Relaxed surfaces of Co3Ga2Ge (Pmma)

Miller indices refer to the conventional cell with roughly a = 4.0 Å, b = 2.9 Å, c = 12.1 Å. A slab's termination, or an adsorbate's site, needn't be the most stable one. Unless it was free, the lattice is the bulk crystal's, which may come from another functional.

A (001) slab (6 Co, 4 Ga and 2 Ge atoms, net moment 1 μB), relaxed in RPBE:
12
Lattice="2.9197 0 0 0 4.139 0 0 0 24.4761" pbc="T T F"
Ge 1.46 1.035 6.974
Co 0 3.104 7.208
Co 0 1.035 9.15
Ga 1.46 3.104 9.182
Ga 1.46 1.035 11.197
Co 0 3.104 11.235
Co 0 1.035 13.241
Ga 1.46 3.104 13.279
Ga 1.46 1.035 15.294
Co 0 3.104 15.326
Co 0 1.035 17.268
Ge 1.46 3.104 17.502

A (001) slab with CO2H added as an adsorbate (1 C, 24 Co, 16 Ga, 8 Ge, 1 H and 2 O atoms, net moment 0.9 μB), relaxed in RPBE with the first 24 atoms held:
52
Lattice="5.8393 4.139 0 -5.8393 4.139 0 0 0 24.4761" pbc="T T F"
Ge -1.46 1.035 5.724
Ge 1.46 1.035 5.724
Ge -1.46 5.174 5.724
Ge 1.46 5.174 5.724
Co -2.92 3.104 5.958
Co 0 3.104 5.958
Co 2.92 3.104 5.958
Co 0 7.243 5.958
Co 0 1.035 7.9
Ga -4.379 3.104 7.932
Ga -1.46 3.104 7.932
Ga 1.46 3.104 7.932
Ga 4.379 3.104 7.932
Co -2.92 5.174 7.9
Co 0 5.174 7.9
Co 2.92 5.174 7.9
Ga -1.46 1.035 9.947
Ga 1.46 1.035 9.947
Ga -1.46 5.174 9.947
Ga 1.46 5.174 9.947
Co -2.92 3.104 9.985
Co 0 3.104 9.985
Co 2.92 3.104 9.985
Co 0 7.243 9.985
Co -0.005 1.032 12.005
Ga -4.377 3.103 12.025
Ga -1.463 3.1 12.029
Ga 1.462 3.101 12.025
Ga 4.376 3.104 12.03
Co -2.924 5.171 11.977
Co 0.009 5.171 11.989
Co 2.923 5.171 12.005
Ga -1.46 5.17 14.003
Ga 1.449 1.031 14.063
Co -2.933 3.092 14.102
Co 0.011 3.067 14.084
Co 2.906 3.108 14.103
Ga 1.473 5.17 14.056
Ga 4.361 5.17 14.082
Co 0.011 7.273 14.085
Co -2.937 5.167 16.024
Co 0.021 5.169 15.991
Ge -1.438 3.2 16.133
Ge -1.439 7.136 16.132
Co -0.155 1.032 16.244
Ge 1.44 3.094 16.244
Co 2.933 5.168 16.201
Ge 1.439 7.245 16.244
C -0.874 1.024 18.02
O 3.723 5.168 18.216
H 0.83 1.009 18.843
O -0.101 1.011 19.135

A (001) slab with CO2H added as an adsorbate (1 C, 24 Co, 16 Ga, 8 Ge, 1 H and 2 O atoms, net moment 4.4 μB), relaxed in RPBE with the first 24 atoms held:
52
Lattice="5.8393 4.139 0 -5.8393 4.139 0 0 0 24.4761" pbc="T T F"
Ge -1.46 1.035 5.724
Ge 1.46 1.035 5.724
Ge -1.46 5.174 5.724
Ge 1.46 5.174 5.724
Co -2.92 3.104 5.958
Co 0 3.104 5.958
Co 2.92 3.104 5.958
Co 0 7.243 5.958
Co 0 1.035 7.9
Ga -4.379 3.104 7.932
Ga -1.46 3.104 7.932
Ga 1.46 3.104 7.932
Ga 4.379 3.104 7.932
Co -2.92 5.174 7.9
Co 0 5.174 7.9
Co 2.92 5.174 7.9
Ga -1.46 1.035 9.947
Ga 1.46 1.035 9.947
Ga -1.46 5.174 9.947
Ga 1.46 5.174 9.947
Co -2.92 3.104 9.985
Co 0 3.104 9.985
Co 2.92 3.104 9.985
Co 0 7.243 9.985
Co 0.001 1.035 12.006
Ga -4.379 3.108 12.027
Ga -1.46 3.101 12.026
Ga 1.46 3.101 12.027
Ga 4.379 3.107 12.026
Co -2.919 5.174 11.994
Co 0.001 5.174 11.991
Co 2.919 5.174 11.994
Ga -1.461 5.174 14.031
Ga 1.46 5.174 14.034
Ga -1.461 1.035 14.073
Ga 1.458 1.035 14.08
Co -2.919 3.105 14.073
Co 0 3.07 14.092
Co 2.92 3.104 14.074
Co 0 7.279 14.092
Co -2.905 5.174 16.048
Co -0.002 5.175 15.986
Co 2.908 5.174 16.046
Ge -1.448 3.137 16.207
Ge 1.453 3.132 16.208
Ge -1.448 7.212 16.207
Ge 1.453 7.216 16.208
Co -0.03 1.036 16.262
C -0.024 1.035 18.211
O -1.29 1.039 18.789
O 0.968 1.031 18.921
H -1.139 1.038 19.761

A (001) slab with CO2H added as an adsorbate (1 C, 24 Co, 16 Ga, 8 Ge, 1 H and 2 O atoms, net moment 3.6 μB), relaxed in RPBE with the first 24 atoms held:
52
Lattice="5.8393 4.139 0 -5.8393 4.139 0 0 0 24.4761" pbc="T T F"
Ge -1.46 1.035 5.724
Ge 1.46 1.035 5.724
Ge -1.46 5.174 5.724
Ge 1.46 5.174 5.724
Co -2.92 3.104 5.958
Co 0 3.104 5.958
Co 2.92 3.104 5.958
Co 0 7.243 5.958
Co 0 1.035 7.9
Ga -4.379 3.104 7.932
Ga -1.46 3.104 7.932
Ga 1.46 3.104 7.932
Ga 4.379 3.104 7.932
Co -2.92 5.174 7.9
Co 0 5.174 7.9
Co 2.92 5.174 7.9
Ga -1.46 1.035 9.947
Ga 1.46 1.035 9.947
Ga -1.46 5.174 9.947
Ga 1.46 5.174 9.947
Co -2.92 3.104 9.985
Co 0 3.104 9.985
Co 2.92 3.104 9.985
Co 0 7.243 9.985
Co 0.001 1.035 12.007
Ga -4.379 3.104 12.026
Ga -1.46 3.102 12.024
Ga 1.46 3.104 12.026
Ga 4.379 3.107 12.024
Co -2.927 5.174 11.986
Co 0.007 5.174 11.986
Co 2.918 5.174 12.007
Ga -1.46 5.174 13.996
Ga -1.46 1.035 14.097
Ga 1.45 1.035 14.073
Co -2.926 3.079 14.086
Co 0.007 3.079 14.086
Co 2.913 3.13 14.086
Ga 1.47 5.174 14.073
Co 0.006 7.269 14.086
Co -2.904 5.174 16.003
Co -0.016 5.174 16.003
Ge -1.46 3.182 16.138
Ge -1.46 7.165 16.138
Co -0.046 1.035 16.215
Ge -4.379 3.104 16.221
Ge 1.46 3.104 16.222
Co 2.966 5.174 16.215
O -0.312 1.034 18.235
O 3.232 5.174 18.235
C -1.46 1.035 18.784
H -1.46 1.035 19.891

A (001) slab with CO2H added as an adsorbate (1 C, 24 Co, 16 Ga, 8 Ge, 1 H and 2 O atoms, net moment 3.7 μB), relaxed in RPBE with the first 24 atoms held:
52
Lattice="5.8393 4.139 0 -5.8393 4.139 0 0 0 24.4761" pbc="T T F"
Ge -1.46 1.035 5.724
Ge 1.46 1.035 5.724
Ge -1.46 5.174 5.724
Ge 1.46 5.174 5.724
Co -2.92 3.104 5.958
Co 0 3.104 5.958
Co 2.92 3.104 5.958
Co 0 7.243 5.958
Co 0 1.035 7.9
Ga -4.379 3.104 7.932
Ga -1.46 3.104 7.932
Ga 1.46 3.104 7.932
Ga 4.379 3.104 7.932
Co -2.92 5.174 7.9
Co 0 5.174 7.9
Co 2.92 5.174 7.9
Ga -1.46 1.035 9.947
Ga 1.46 1.035 9.947
Ga -1.46 5.174 9.947
Ga 1.46 5.174 9.947
Co -2.92 3.104 9.985
Co 0 3.104 9.985
Co 2.92 3.104 9.985
Co 0 7.243 9.985
Co 0 1.031 11.997
Ga -4.375 3.108 12.029
Ga -1.463 3.108 12.025
Ga 1.466 3.1 12.027
Ga 4.372 3.101 12.031
Co -2.92 5.176 12.004
Co -0.002 5.179 11.997
Co 2.921 5.174 11.987
Ga -1.469 1.045 14.029
Co 0.017 3.104 14.034
Ga 1.472 5.168 14.02
Co -2.925 3.127 14.097
Co 2.923 3.057 14.126
Ga -4.379 5.168 14.077
Ga -1.463 5.154 14.078
Co -0.009 7.247 14.061
Co -0.051 1.082 16.015
Co 0.028 5.166 15.998
Co 2.929 5.169 16.005
Ge 1.425 3.13 16.205
Ge 4.401 3.137 16.218
Co -2.891 5.096 16.208
Ge 1.429 7.207 16.18
Ge -1.463 3.06 16.46
O -2.887 5.19 18.229
O -1.6 3.335 18.597
C -2.279 4.349 18.961
H -2.353 4.52 20.053
